Relaxed structures from a DFT study of an adlayer of tmeda on Ni-terminated δ-Ni2Si(100) (axes b < a < c)

They can include metastable forms and reference structures, such as a clean host or a free molecule. Learned potentials proposed many of the starting structures, and made any amorphous part.

A slab (C18H48N6Ni72Si36), relaxed in rev-vdW-DF2 with the first 48 atoms held:
180
Lattice="13.1821 0 0 -5.6624 11.904 0 0 0 27.5" pbc="T T F"
Ni -0.02 1.707 6
Ni 10.021 3.691 6
Ni 6.881 5.675 6
Ni 3.74 7.659 6
Ni 0.599 9.643 6
Ni -2.542 11.627 6
Ni 4.464 1.849 6.646
Ni 1.323 3.833 6.646
Ni -1.818 5.817 6.646
Ni 8.223 7.801 6.646
Ni 5.083 9.785 6.646
Ni 1.942 11.769 6.646
Si 8.826 1.8 6.872
Si 5.686 3.784 6.872
Si 2.545 5.768 6.872
Si -0.596 7.752 6.872
Si -3.737 9.736 6.872
Si 6.305 11.72 6.872
Si 2.235 1.8 7.232
Si -0.905 3.784 7.232
Si 9.136 5.768 7.232
Si 5.995 7.752 7.232
Si 2.854 9.736 7.232
Si -0.286 11.72 7.232
Ni 11.055 1.849 7.459
Ni 7.914 3.833 7.459
Ni 4.773 5.817 7.459
Ni 1.632 7.801 7.459
Ni -1.508 9.785 7.459
Ni -4.649 11.769 7.459
Ni 6.571 1.707 8.104
Ni 3.43 3.691 8.104
Ni 0.289 5.675 8.104
Ni -2.851 7.659 8.104
Ni 7.19 9.643 8.104
Ni 4.049 11.627 8.104
Ni 3.47 0.277 8.508
Ni 0.33 2.261 8.508
Ni 10.371 4.245 8.508
Ni 7.23 6.229 8.508
Ni 4.09 8.213 8.508
Ni 0.949 10.197 8.508
Ni 12.169 0.135 9.154
Ni 9.028 2.119 9.154
Ni 5.887 4.103 9.154
Ni 2.747 6.087 9.154
Ni -0.394 8.071 9.154
Ni -3.535 10.055 9.154
Si 7.804 0.188 9.335
Si 4.66 2.165 9.308
Si 1.516 4.154 9.335
Si -1.607 6.129 9.342
Si 8.432 8.125 9.298
Si 5.298 10.122 9.373
Si 1.195 0.16 9.712
Si 11.242 2.101 9.812
Si 8.1 4.115 9.773
Si 4.966 6.13 9.763
Si 1.808 8.087 9.771
Si -1.34 10.078 9.798
Ni 5.551 0.103 9.912
Ni 2.413 2.091 9.899
Ni -0.729 4.054 9.93
Ni 9.331 6.057 9.885
Ni 6.208 8.087 9.911
Ni 3.045 10.038 9.885
Ni 3.754 4.225 10.493
Ni -2.508 8.173 10.523
Ni 10.027 0.213 10.624
Ni 6.879 2.203 10.562
Ni 0.603 6.166 10.581
Ni 7.57 10.302 10.755
Ni 10.077 3.728 11.034
Ni 6.903 5.745 11.041
Ni 3.805 7.742 11.018
Ni 0.625 9.72 11.037
Ni 0.03 1.593 11.101
Ni -2.658 11.625 11.093
Ni 4.422 1.785 11.522
Ni 8.229 7.789 11.503
Ni 1.259 3.774 11.562
Ni -1.786 5.786 11.581
Ni 5.108 9.785 11.62
Ni 1.901 11.785 11.57
Si 5.612 3.72 12.058
Si 2.48 5.666 12.127
Ni 1.647 7.798 12.135
Si 8.778 1.738 12.199
Si 2.207 1.75 12.183
Ni 7.901 3.825 12.158
Si 9.16 5.743 12.176
Ni 4.731 5.795 12.211
Si -0.623 7.676 12.25
Si 5.983 7.716 12.207
Si -3.789 9.677 12.201
Ni -1.52 9.762 12.248
Si 2.866 9.772 12.162
Ni 11.054 1.817 12.256
Si -0.906 3.776 12.282
Si -0.314 11.726 12.251
Si 6.265 11.608 12.375
Ni 3.397 3.627 12.811
Ni -4.651 11.736 12.786
Ni -2.861 7.619 12.856
Ni 6.496 1.769 12.971
Ni 0.328 5.674 13.047
Ni 7.185 9.443 13.107
Ni 3.982 11.628 13.065
H 0.952 2.281 14.511
H 7.747 6.655 14.607
H 2.471 7.2 14.642
H 9.336 7.489 14.581
H 3.002 1.175 14.673
H 7.423 4.13 14.698
H 1.434 11.702 14.655
H -0.575 1.422 14.787
H 0.946 8.111 14.845
N 1.163 0.208 14.852
H 8.615 2.058 14.926
H 5.652 4.141 14.853
H 2.45 9.628 14.889
N 6.542 2.229 15.013
H -1.726 4.773 15.006
H 4.213 9.48 14.972
H -2.522 11.343 14.975
C 0.475 1.492 15.107
H 2.538 4.878 15.074
N 0.767 6.023 15.1
C 8.361 7.411 15.112
N 7.676 8.716 15.091
H -3.66 9.671 15.068
N 3.455 11.452 15.124
C 2.574 0.342 15.242
C 6.576 3.69 15.244
C 1.545 7.275 15.23
H 6.985 11.047 15.302
C 7.789 0.125 15.449
H 4.496 2.244 15.421
C 3.348 10.003 15.392
C 7.797 1.645 15.535
H -1.015 7.059 15.477
H 5.806 7.829 15.474
H 5.255 0.636 15.572
H 1.088 3.982 15.581
H 9.401 4.218 15.603
C 1.605 4.939 15.658
C -4.574 9.708 15.68
C -5.175 11.104 15.697
H 10.312 1.182 15.775
C 5.388 1.706 15.764
C -0.452 6.224 15.925
C 6.484 8.554 15.947
H 5.408 11.494 15.89
C 10.132 0.129 16.023
C -1.37 5.02 16.02
H 5.957 9.503 16.066
H 0.528 1.743 16.188
H 8.584 7.104 16.153
H 2.661 0.542 16.331
H 6.665 3.899 16.33
H 1.793 7.454 16.299
H -0.83 4.124 16.41
H 1.79 11.597 16.416
H 3.262 9.812 16.483
H 7.938 1.972 16.587
C 9.649 4.289 16.671
H 1.845 5.147 16.722
H -4.306 9.386 16.709
H -5.214 11.495 16.736
H 5.522 1.879 16.853
N -2.526 5.313 16.865
H -0.121 6.536 16.937
H 9.999 3.285 17.015
H 6.777 8.183 16.95
H 9.815 0.04 17.084
H 8.739 4.542 17.235
C -2.188 5.418 18.276
H -1.495 6.25 18.459
H -1.721 4.482 18.667
H 10.08 5.61 18.856

A slab (C18H48N6Ni72Si36), relaxed in rev-vdW-DF2 with the first 48 atoms held:
180
Lattice="13.1821 0 0 -5.6624 11.904 0 0 0 27.5" pbc="T T F"
Ni -0.02 1.707 6
Ni 10.021 3.691 6
Ni 6.881 5.675 6
Ni 3.74 7.659 6
Ni 0.599 9.643 6
Ni -2.542 11.627 6
Ni 4.464 1.849 6.646
Ni 1.323 3.833 6.646
Ni -1.818 5.817 6.646
Ni 8.223 7.801 6.646
Ni 5.083 9.785 6.646
Ni 1.942 11.769 6.646
Si 8.826 1.8 6.872
Si 5.686 3.784 6.872
Si 2.545 5.768 6.872
Si -0.596 7.752 6.872
Si -3.737 9.736 6.872
Si 6.305 11.72 6.872
Si 2.235 1.8 7.232
Si -0.905 3.784 7.232
Si 9.136 5.768 7.232
Si 5.995 7.752 7.232
Si 2.854 9.736 7.232
Si -0.286 11.72 7.232
Ni 11.055 1.849 7.459
Ni 7.914 3.833 7.459
Ni 4.773 5.817 7.459
Ni 1.632 7.801 7.459
Ni -1.508 9.785 7.459
Ni -4.649 11.769 7.459
Ni 6.571 1.707 8.104
Ni 3.43 3.691 8.104
Ni 0.289 5.675 8.104
Ni -2.851 7.659 8.104
Ni 7.19 9.643 8.104
Ni 4.049 11.627 8.104
Ni 3.47 0.277 8.508
Ni 0.33 2.261 8.508
Ni 10.371 4.245 8.508
Ni 7.23 6.229 8.508
Ni 4.09 8.213 8.508
Ni 0.949 10.197 8.508
Ni 12.169 0.135 9.154
Ni 9.028 2.119 9.154
Ni 5.887 4.103 9.154
Ni 2.747 6.087 9.154
Ni -0.394 8.071 9.154
Ni -3.535 10.055 9.154
Si 7.801 0.188 9.338
Si 4.661 2.163 9.305
Si 1.522 4.145 9.318
Si -1.612 6.13 9.326
Si 8.43 8.136 9.352
Si 5.297 10.117 9.366
Si 1.202 0.172 9.705
Si 11.235 2.104 9.812
Si 8.1 4.114 9.773
Si 4.972 6.13 9.758
Si 1.81 8.088 9.767
Si -1.355 10.07 9.807
Ni 5.546 0.097 9.91
Ni 2.417 2.085 9.913
Ni -0.725 4.053 9.911
Ni 9.328 6.065 9.89
Ni 6.205 8.081 9.932
Ni 3.044 10.038 9.887
Ni 3.762 4.219 10.485
Ni 10.011 0.224 10.632
Ni 6.885 2.2 10.56
Ni 0.606 6.157 10.561
Ni -2.53 8.156 10.601
Ni 7.593 10.296 10.655
Ni 10.079 3.737 11.032
Ni 6.918 5.748 11.028
Ni 3.796 7.722 11.02
Ni 0.626 9.714 11.03
Ni 0.013 1.596 11.1
Ni -2.696 11.614 11.127
Ni 4.418 1.782 11.516
Ni 1.276 3.748 11.536
Ni -1.786 5.774 11.556
Ni 8.245 7.791 11.582
Ni 5.062 9.781 11.6
Ni 1.894 11.782 11.575
Si 5.621 3.718 12.047
Si 2.504 5.661 12.066
Ni 1.641 7.787 12.145
Si 2.209 1.73 12.221
Si -0.896 3.762 12.249
Ni 7.915 3.827 12.16
Ni 4.751 5.788 12.197
Si 9.167 5.765 12.177
Si -0.619 7.669 12.165
Si 5.986 7.716 12.243
Ni -1.513 9.764 12.242
Si 2.842 9.761 12.168
Si -0.325 11.727 12.24
Si 8.76 1.721 12.256
Ni 11.025 1.829 12.267
Si -3.786 9.671 12.292
Si 6.226 11.637 12.277
Ni 3.396 3.625 12.802
Ni -4.71 11.747 12.809
Ni 7.137 9.543 12.923
Ni 6.49 1.777 12.963
Ni 0.369 5.63 12.981
Ni -2.807 7.595 13.01
Ni 3.955 11.594 13.108
H 1.108 2.278 14.521
H 1.275 11.673 14.543
H -0.603 1.802 14.617
H 2.143 7.466 14.64
H -1.695 5.41 14.731
H 7.514 4.033 14.787
H 2.222 9.522 14.756
N 0.784 0.229 14.912
H 5.744 4.208 14.852
H 2.876 5.875 14.916
H -0.219 7.735 14.858
H 7.478 9.373 14.904
H 2.784 0.813 15.034
N 6.457 2.216 14.995
H 9.089 5.595 14.998
N 0.762 5.917 15.031
H 8.341 7.207 15.018
C 0.394 1.643 15.058
H 8.516 1.922 15.067
N -2.725 7.197 15.058
H 3.959 9.327 15.136
H 6.329 11.55 15.096
H 4.371 2.308 15.155
C 2.079 6.555 15.248
N 3.22 11.31 15.236
C 6.601 3.663 15.274
H 5.899 7.825 15.276
H -3.127 10.985 15.261
C 7.551 0.021 15.424
H 5.055 0.686 15.426
C 9.156 6.602 15.431
C 3.038 9.855 15.411
C 2.127 0.067 15.496
H 1.581 4.05 15.494
C -1.671 6.235 15.464
C -0.277 6.851 15.511
H -1.625 8.958 15.512
H -3.379 9.12 15.471
C 7.627 1.532 15.587
C 5.203 1.756 15.619
H -0.193 4.136 15.668
C 7.257 11.392 15.661
C 0.746 4.678 15.826
C -2.567 8.468 15.784
C 7.431 9.899 15.893
H 10.145 0.886 16.116
H 0.377 1.916 16.134
H 2.209 6.797 16.324
H 1.421 11.47 16.324
C 4.104 11.781 16.325
H 6.654 3.833 16.37
C 5.973 7.978 16.364
H 8.376 9.688 16.428
H 4.932 11.074 16.419
H -1.937 5.831 16.463
H 9.068 6.533 16.535
H -0.029 7.167 16.548
H 2.771 9.624 16.464
H 2.103 0.224 16.596
H 7.15 11.89 16.648
H 7.701 1.809 16.66
H 5.215 1.943 16.713
N 6.292 9.371 16.652
H 6.725 7.267 16.774
H 5 7.729 16.818
H 0.866 4.907 16.906
H -2.613 8.312 16.884
H 3.55 11.787 17.286
C 6.441 9.579 18.084
H 6.61 10.641 18.31
H 7.292 8.996 18.508
H 5.522 9.264 18.6

A slab (C18H48N6Ni72Si36), relaxed in rev-vdW-DF2 with the first 48 atoms held:
180
Lattice="13.1821 0 0 -5.6624 11.904 0 0 0 27.5" pbc="T T F"
Ni -0.02 1.707 6
Ni 10.021 3.691 6
Ni 6.881 5.675 6
Ni 3.74 7.659 6
Ni 0.599 9.643 6
Ni -2.542 11.627 6
Ni 4.464 1.849 6.646
Ni 1.323 3.833 6.646
Ni -1.818 5.817 6.646
Ni 8.223 7.801 6.646
Ni 5.083 9.785 6.646
Ni 1.942 11.769 6.646
Si 8.826 1.8 6.872
Si 5.686 3.784 6.872
Si 2.545 5.768 6.872
Si -0.596 7.752 6.872
Si -3.737 9.736 6.872
Si 6.305 11.72 6.872
Si 2.235 1.8 7.232
Si -0.905 3.784 7.232
Si 9.136 5.768 7.232
Si 5.995 7.752 7.232
Si 2.854 9.736 7.232
Si -0.286 11.72 7.232
Ni 11.055 1.849 7.459
Ni 7.914 3.833 7.459
Ni 4.773 5.817 7.459
Ni 1.632 7.801 7.459
Ni -1.508 9.785 7.459
Ni -4.649 11.769 7.459
Ni 6.571 1.707 8.104
Ni 3.43 3.691 8.104
Ni 0.289 5.675 8.104
Ni -2.851 7.659 8.104
Ni 7.19 9.643 8.104
Ni 4.049 11.627 8.104
Ni 3.47 0.277 8.508
Ni 0.33 2.261 8.508
Ni 10.371 4.245 8.508
Ni 7.23 6.229 8.508
Ni 4.09 8.213 8.508
Ni 0.949 10.197 8.508
Ni 12.169 0.135 9.154
Ni 9.028 2.119 9.154
Ni 5.887 4.103 9.154
Ni 2.747 6.087 9.154
Ni -0.394 8.071 9.154
Ni -3.535 10.055 9.154
Si 7.798 0.187 9.338
Si 4.664 2.162 9.312
Si 1.52 4.149 9.304
Si -1.61 6.133 9.336
Si 8.433 8.135 9.349
Si 5.292 10.116 9.342
Si 1.205 0.163 9.721
Si 11.237 2.11 9.805
Si 8.097 4.114 9.769
Si 4.969 6.128 9.759
Si 1.805 8.09 9.773
Si -1.353 10.057 9.81
Ni 5.543 0.093 9.915
Ni 2.417 2.089 9.895
Ni -0.725 4.057 9.909
Ni 9.329 6.068 9.881
Ni 6.202 8.081 9.917
Ni 3.04 10.037 9.889
Ni 3.765 4.219 10.485
Ni 10.013 0.229 10.619
Ni 6.875 2.198 10.563
Ni 0.6 6.17 10.564
Ni -2.523 8.149 10.634
Ni 7.595 10.272 10.657
Ni 10.074 3.746 11.031
Ni 6.912 5.747 11.025
Ni 3.786 7.72 11.027
Ni 0.615 9.715 11.036
Ni 0.015 1.598 11.1
Ni -2.64 11.611 11.093
Ni 4.413 1.78 11.528
Ni 1.28 3.77 11.516
Ni -1.786 5.78 11.57
Ni 8.232 7.78 11.579
Ni 5.062 9.793 11.571
Ni 1.894 11.777 11.574
Si 5.611 3.707 12.071
Si 2.51 5.682 12.06
Si 8.761 1.729 12.212
Si 2.188 1.75 12.185
Si -0.887 3.757 12.241
Ni 7.903 3.828 12.15
Ni 4.754 5.785 12.205
Si 9.162 5.766 12.159
Si -0.638 7.661 12.248
Si 5.966 7.723 12.217
Ni 1.627 7.8 12.161
Si 2.847 9.764 12.174
Ni 11.029 1.838 12.255
Si -3.773 9.63 12.273
Ni -1.514 9.755 12.282
Si -0.318 11.724 12.254
Si 6.251 11.65 12.254
Ni -4.654 11.717 12.732
Ni 3.384 3.634 12.799
Ni 7.121 9.551 12.921
Ni 6.495 1.762 12.977
Ni 0.377 5.632 12.971
Ni -2.842 7.559 13.097
Ni 3.989 11.619 13.066
H -1.641 5.204 14.569
H 7.503 9.072 14.6
H 1.453 11.668 14.616
H 2.66 1.492 14.704
H 7.448 4.08 14.7
H -2.361 11.735 14.71
H 0.402 1.909 14.762
H 9.227 5.107 14.766
H 2.004 7.489 14.78
N -4.461 11.881 14.844
H 8.617 2.017 14.944
H 5.687 4.131 14.914
H 2.875 5.942 14.887
H 2.526 9.555 14.872
H 12.382 0.646 14.99
N 6.548 2.2 15.023
N 0.764 5.797 15.013
H -0.353 7.556 15.045
H 8.271 6.582 15.054
H 4.29 9.471 15.067
C 2.545 0.496 15.151
H 1.675 3.915 15.197
N -2.812 6.818 15.202
N 3.462 11.42 15.161
C 0.204 0.965 15.284
C 6.612 3.656 15.27
C 2.027 6.515 15.29
H 6.389 7.394 15.334
H -3.703 10.01 15.263
H 6.473 10.413 15.254
C 7.78 0.079 15.438
H 4.492 2.202 15.378
C -1.681 5.89 15.431
C 9.146 6.013 15.382
C 3.38 9.968 15.425
C 7.793 1.599 15.544
H -0.081 3.915 15.495
C 7.355 9.784 15.468
H 5.264 0.607 15.576
C -0.343 6.596 15.586
C -4.554 10.613 15.606
C 0.847 4.473 15.661
C 5.38 1.681 15.755
H 10.275 1.157 15.873
H -2.042 8.62 16.039
C 10.076 0.108 16.122
H 5.355 11.463 16.087
H 2.691 0.563 16.251
H -1.904 5.299 16.346
C -2.796 7.853 16.259
H -3.791 8.303 16.334
H 0.258 1.121 16.384
H 6.745 3.852 16.356
H 9.029 5.718 16.446
H 2.152 6.656 16.384
C 6.256 7.777 16.356
H 1.748 11.541 16.388
H 5.191 8.07 16.462
H 3.236 9.778 16.51
H 7.931 1.916 16.6
N 7.175 8.882 16.617
H -0.126 6.8 16.656
H -4.383 10.857 16.675
H 5.486 1.87 16.844
H 1.029 4.58 16.751
H 6.449 6.961 17.071
H 9.677 0.037 17.155
H -2.572 7.387 17.241
C 6.814 9.54 17.866
H 5.774 9.932 17.862
H 7.495 10.373 18.09
H 6.892 8.813 18.689

A slab (C24H64N8Ni72Si36), relaxed in rev-vdW-DF2 with the first 48 atoms held:
204
Lattice="13.1821 0 0 -5.6624 11.904 0 0 0 27.5" pbc="T T F"
Ni -0.02 1.707 6
Ni 10.021 3.691 6
Ni 6.881 5.675 6
Ni 3.74 7.659 6
Ni 0.599 9.643 6
Ni -2.542 11.627 6
Ni 4.464 1.849 6.646
Ni 1.323 3.833 6.646
Ni -1.818 5.817 6.646
Ni 8.223 7.801 6.646
Ni 5.083 9.785 6.646
Ni 1.942 11.769 6.646
Si 8.826 1.8 6.872
Si 5.686 3.784 6.872
Si 2.545 5.768 6.872
Si -0.596 7.752 6.872
Si -3.737 9.736 6.872
Si 6.305 11.72 6.872
Si 2.235 1.8 7.232
Si -0.905 3.784 7.232
Si 9.136 5.768 7.232
Si 5.995 7.752 7.232
Si 2.854 9.736 7.232
Si -0.286 11.72 7.232
Ni 11.055 1.849 7.459
Ni 7.914 3.833 7.459
Ni 4.773 5.817 7.459
Ni 1.632 7.801 7.459
Ni -1.508 9.785 7.459
Ni -4.649 11.769 7.459
Ni 6.571 1.707 8.104
Ni 3.43 3.691 8.104
Ni 0.289 5.675 8.104
Ni -2.851 7.659 8.104
Ni 7.19 9.643 8.104
Ni 4.049 11.627 8.104
Ni 3.47 0.277 8.508
Ni 0.33 2.261 8.508
Ni 10.371 4.245 8.508
Ni 7.23 6.229 8.508
Ni 4.09 8.213 8.508
Ni 0.949 10.197 8.508
Ni 12.169 0.135 9.154
Ni 9.028 2.119 9.154
Ni 5.887 4.103 9.154
Ni 2.747 6.087 9.154
Ni -0.394 8.071 9.154
Ni -3.535 10.055 9.154
Si 7.801 0.184 9.323
Si 1.523 4.168 9.313
Si -1.61 6.145 9.336
Si 8.419 8.118 9.326
Si 5.284 10.101 9.333
Si 4.68 2.167 9.357
Si 1.835 8.109 9.699
Si 1.192 0.144 9.771
Si 11.242 2.16 9.76
Si 8.078 4.113 9.789
Si 4.932 6.084 9.814
Si -1.31 10.054 9.795
Ni 5.56 0.093 9.926
Ni 2.429 2.102 9.85
Ni -0.711 4.111 9.913
Ni 9.321 6.061 9.901
Ni 6.165 8.029 9.913
Ni 3.041 10.027 9.914
Ni 10.046 0.243 10.502
Ni 6.873 2.211 10.605
Ni 3.752 4.165 10.613
Ni 0.702 6.323 10.63
Ni -2.531 8.164 10.58
Ni 7.489 10.133 10.568
Ni 0.004 1.772 11.019
Ni 10.051 3.758 11.043
Ni 6.907 5.746 11.033
Ni -2.492 11.688 11.025
Ni 3.632 7.636 11.099
Ni 0.679 9.514 11.119
Ni 1.294 3.83 11.519
Ni 1.901 11.717 11.542
Ni 4.491 1.82 11.6
Ni -1.819 5.838 11.563
Ni 8.203 7.794 11.556
Ni 5.048 9.696 11.557
Si 8.781 1.746 12.047
Si 2.216 1.783 12.095
Si -3.778 9.678 12.136
Si 6.233 11.618 12.124
Ni 11.037 1.813 12.187
Si -0.944 3.769 12.229
Ni 7.882 3.845 12.214
Si 2.49 5.685 12.235
Ni 4.767 5.752 12.248
Si 9.145 5.793 12.207
Si 5.995 7.723 12.247
Si 2.823 9.681 12.21
Ni -1.497 9.786 12.206
Ni -4.674 11.756 12.16
Si -0.589 7.687 12.265
Si -0.257 11.72 12.268
Si 5.607 3.656 12.397
Ni 1.655 7.758 12.835
Ni 4.009 11.569 12.811
Ni 0.242 5.589 12.902
Ni 3.303 3.59 13.016
Ni -2.854 7.691 12.976
Ni 7.164 9.647 12.993
Ni 6.664 1.668 13.084
H 4.097 8.393 14.371
H 2.729 0.848 14.59
H 0.892 2.258 14.575
H 8.875 0.117 14.718
H 4.361 1.514 14.704
H 3.898 6.668 14.717
H 0.496 0.085 14.782
H 9.374 1.824 14.842
H 7.435 4.239 14.769
H 8.158 7.572 14.823
H 2.376 9.92 14.81
H -3.804 10.073 14.823
N 2.839 2.93 14.98
H 1.015 3.966 14.962
H -1.707 5.973 15.041
N -2.944 7.682 15.022
N 2.157 7.844 14.962
N 7.326 10.006 15.046
H 6.259 11.843 15.003
C 3.358 1.559 15.146
H 9.725 5.635 15.059
C 3.616 7.679 15.051
H 0.85 11.414 15.062
N 7.308 1.447 15.24
H 0.73 9.373 15.198
C 8.733 1.059 15.293
C 1.376 2.97 15.263
H -1.161 3.547 15.279
H 1.611 5.855 15.32
H -0.937 8.165 15.3
H -1.985 9.575 15.257
C 7.231 11.455 15.335
C 1.794 9.2 15.4
H 4.626 3.88 15.492
C -2.675 6.293 15.452
C 8.879 8.066 15.494
C -4.514 9.577 15.5
H 5.309 9.778 15.542
H 8.895 3.692 15.599
H 6.257 8.27 15.619
C -1.909 8.546 15.625
C 7.822 3.894 15.747
C 6.539 0.316 15.8
H 3.173 4.837 15.804
H 6.008 5.787 15.792
C 1.483 6.828 15.815
H 0.408 7.037 15.797
C 6.273 9.344 15.832
C 3.596 3.832 15.86
H 5.514 0.627 16.015
H 3.979 7.858 16.081
H 3.392 1.265 16.215
C 7.102 2.605 16.15
H 6.02 2.779 16.206
H 9.042 0.874 16.346
C -1.313 3.352 16.352
H 7.348 11.631 16.421
H 10.827 3.025 16.484
H 8.737 7.656 16.515
H 2.004 9.369 16.474
H -4.347 9.975 16.526
H -2.673 6.23 16.559
C 0.987 2.65 16.709
N 7.71 4.987 16.708
H -1.975 8.529 16.734
H 1.339 11.866 16.745
N -0.429 2.298 16.824
C 6.4 5.596 16.804
H 3.591 3.489 16.916
H -1.172 4.304 16.913
H 6.435 9.508 16.92
H 1.56 1.781 17.074
H 7.434 2.297 17.166
H 3.01 6.339 17.278
H 6.482 6.56 17.335
C 1.993 6.758 17.267
H 1.228 3.517 17.364
H 5.654 4.982 17.362
H -0.659 6.82 17.6
H 2.073 7.776 17.713
H 9.311 4.305 17.877
C 8.308 4.739 18.004
N 1.166 5.897 18.108
H 11.381 1.596 18.246
C -0.753 1.929 18.189
H -0.108 1.099 18.519
H 8.415 5.694 18.547
C -0.085 6.533 18.489
H 7.716 4.057 18.657
H -0.62 2.772 18.91
H 2.809 4.932 18.997
H -0.698 5.829 19.071
H 0.079 7.447 19.107
C 1.895 5.467 19.292
H 1.269 4.782 19.883
H 2.187 6.32 19.948

A slab (C24H64N8Ni72Si36), relaxed in rev-vdW-DF2 with the first 48 atoms held:
204
Lattice="13.1821 0 0 -5.6624 11.904 0 0 0 27.5" pbc="T T F"
Ni -0.02 1.707 6
Ni 10.021 3.691 6
Ni 6.881 5.675 6
Ni 3.74 7.659 6
Ni 0.599 9.643 6
Ni -2.542 11.627 6
Ni 4.464 1.849 6.646
Ni 1.323 3.833 6.646
Ni -1.818 5.817 6.646
Ni 8.223 7.801 6.646
Ni 5.083 9.785 6.646
Ni 1.942 11.769 6.646
Si 8.826 1.8 6.872
Si 5.686 3.784 6.872
Si 2.545 5.768 6.872
Si -0.596 7.752 6.872
Si -3.737 9.736 6.872
Si 6.305 11.72 6.872
Si 2.235 1.8 7.232
Si -0.905 3.784 7.232
Si 9.136 5.768 7.232
Si 5.995 7.752 7.232
Si 2.854 9.736 7.232
Si -0.286 11.72 7.232
Ni 11.055 1.849 7.459
Ni 7.914 3.833 7.459
Ni 4.773 5.817 7.459
Ni 1.632 7.801 7.459
Ni -1.508 9.785 7.459
Ni -4.649 11.769 7.459
Ni 6.571 1.707 8.104
Ni 3.43 3.691 8.104
Ni 0.289 5.675 8.104
Ni -2.851 7.659 8.104
Ni 7.19 9.643 8.104
Ni 4.049 11.627 8.104
Ni 3.47 0.277 8.508
Ni 0.33 2.261 8.508
Ni 10.371 4.245 8.508
Ni 7.23 6.229 8.508
Ni 4.09 8.213 8.508
Ni 0.949 10.197 8.508
Ni 12.169 0.135 9.154
Ni 9.028 2.119 9.154
Ni 5.887 4.103 9.154
Ni 2.747 6.087 9.154
Ni -0.394 8.071 9.154
Ni -3.535 10.055 9.154
Si 7.802 0.183 9.322
Si 1.523 4.168 9.313
Si -1.61 6.144 9.335
Si 8.419 8.118 9.326
Si 5.284 10.101 9.335
Si 4.68 2.167 9.357
Si 1.836 8.109 9.698
Si 1.192 0.144 9.771
Ni 2.429 2.102 9.85
Si 11.242 2.159 9.761
Si 8.078 4.112 9.789
Si 4.931 6.084 9.815
Si -1.309 10.053 9.795
Ni 5.561 0.093 9.925
Ni -0.711 4.111 9.914
Ni 9.321 6.06 9.9
Ni 6.166 8.029 9.913
Ni 3.041 10.026 9.916
Ni 10.047 0.242 10.502
Ni 6.873 2.211 10.605
Ni 3.752 4.164 10.613
Ni 0.703 6.323 10.63
Ni -2.531 8.163 10.579
Ni 7.488 10.132 10.569
Ni 0.005 1.772 11.019
Ni 10.052 3.757 11.043
Ni 6.908 5.746 11.033
Ni -2.492 11.687 11.025
Ni 3.63 7.635 11.101
Ni 0.68 9.511 11.121
Ni 1.295 3.83 11.52
Ni 1.902 11.716 11.541
Ni 4.492 1.819 11.599
Ni -1.816 5.837 11.562
Ni 8.205 7.792 11.556
Ni 5.049 9.695 11.559
Si 8.783 1.746 12.044
Si 2.217 1.783 12.095
Si -3.777 9.677 12.136
Si 6.234 11.615 12.13
Ni 11.039 1.812 12.188
Si -0.943 3.768 12.229
Ni 7.883 3.844 12.215
Si 2.491 5.685 12.237
Ni 4.768 5.75 12.247
Si 9.147 5.791 12.207
Si 5.998 7.721 12.247
Si 2.823 9.68 12.213
Ni -1.496 9.785 12.206
Ni -4.673 11.755 12.161
Si -0.586 7.686 12.265
Si -0.256 11.718 12.266
Si 5.608 3.655 12.398
Ni 1.657 7.757 12.844
Ni 4.009 11.569 12.812
Ni 0.244 5.588 12.903
Ni 3.304 3.589 13.016
Ni -2.851 7.688 12.974
Ni 7.168 9.643 12.995
Ni 6.666 1.665 13.082
H 4.11 8.38 14.37
H 2.738 0.843 14.585
H 0.901 2.251 14.58
H 8.879 0.102 14.709
H 4.37 1.509 14.697
H 3.909 6.655 14.709
H 0.508 0.073 14.788
H 9.383 1.808 14.838
H 7.447 4.228 14.775
H 8.172 7.558 14.829
H 2.389 9.912 14.816
H -3.79 10.059 14.821
N 2.849 2.924 14.98
H 1.024 3.96 14.968
H -1.693 5.959 15.031
N -2.929 7.668 15.019
N 2.173 7.836 14.973
H 6.271 11.829 15.013
C 3.368 1.552 15.142
H 9.739 5.621 15.053
C 3.632 7.665 15.05
N 7.34 9.992 15.05
H 0.854 11.404 15.05
N 7.316 1.434 15.236
H 0.752 9.364 15.246
C 8.74 1.043 15.287
C 1.387 2.963 15.267
H -1.152 3.525 15.287
H 1.623 5.848 15.331
H -0.921 8.152 15.283
H -1.971 9.561 15.261
C 7.245 11.441 15.342
C -2.66 6.279 15.446
C 1.821 9.191 15.42
H 4.638 3.871 15.49
C 8.895 8.053 15.497
C -4.498 9.564 15.501
H 8.908 3.674 15.599
H 6.274 8.255 15.623
C -1.89 8.529 15.62
H 5.324 9.761 15.552
C 6.544 0.302 15.791
C 7.835 3.878 15.75
H 3.187 4.829 15.807
H 6.023 5.772 15.813
C 1.501 6.82 15.829
H 0.427 7.034 15.82
C 6.29 9.328 15.838
C 3.609 3.824 15.86
H 5.52 0.615 16.008
H 4.004 7.838 16.078
H 3.404 1.256 16.209
C 7.113 2.589 16.151
H 6.032 2.766 16.209
H 9.049 0.854 16.338
C -1.303 3.329 16.36
H 7.364 11.615 16.428
H 10.839 2.995 16.491
H 8.757 7.644 16.518
H 2.057 9.361 16.489
H -4.329 9.963 16.525
H -2.655 6.214 16.553
C 1.002 2.642 16.714
N 7.729 4.968 16.717
H -1.946 8.504 16.729
H 1.344 11.847 16.735
N -0.412 2.281 16.832
C 6.419 5.576 16.822
H 3.606 3.478 16.916
H -1.169 4.282 16.92
H 6.455 9.49 16.925
H 1.581 1.775 17.078
H 7.446 2.277 17.165
H 3.04 6.333 17.28
C 2.021 6.746 17.277
H 1.24 3.51 17.368
H 5.676 4.958 17.379
H 6.503 6.537 17.358
H -0.633 6.78 17.622
H 2.096 7.762 17.728
H 9.337 4.282 17.874
C 8.334 4.714 18.009
N 1.204 5.875 18.119
C -0.731 1.912 18.198
H 11.405 1.574 18.257
H -0.081 1.087 18.528
C -0.051 6.498 18.507
H 8.443 5.666 18.556
H 7.747 4.027 18.66
H -0.601 2.757 18.918
H 2.861 4.922 18.997
H -0.653 5.787 19.092
H 0.107 7.413 19.125
C 1.943 5.448 19.298
H 1.326 4.755 19.89
H 2.231 6.301 19.955
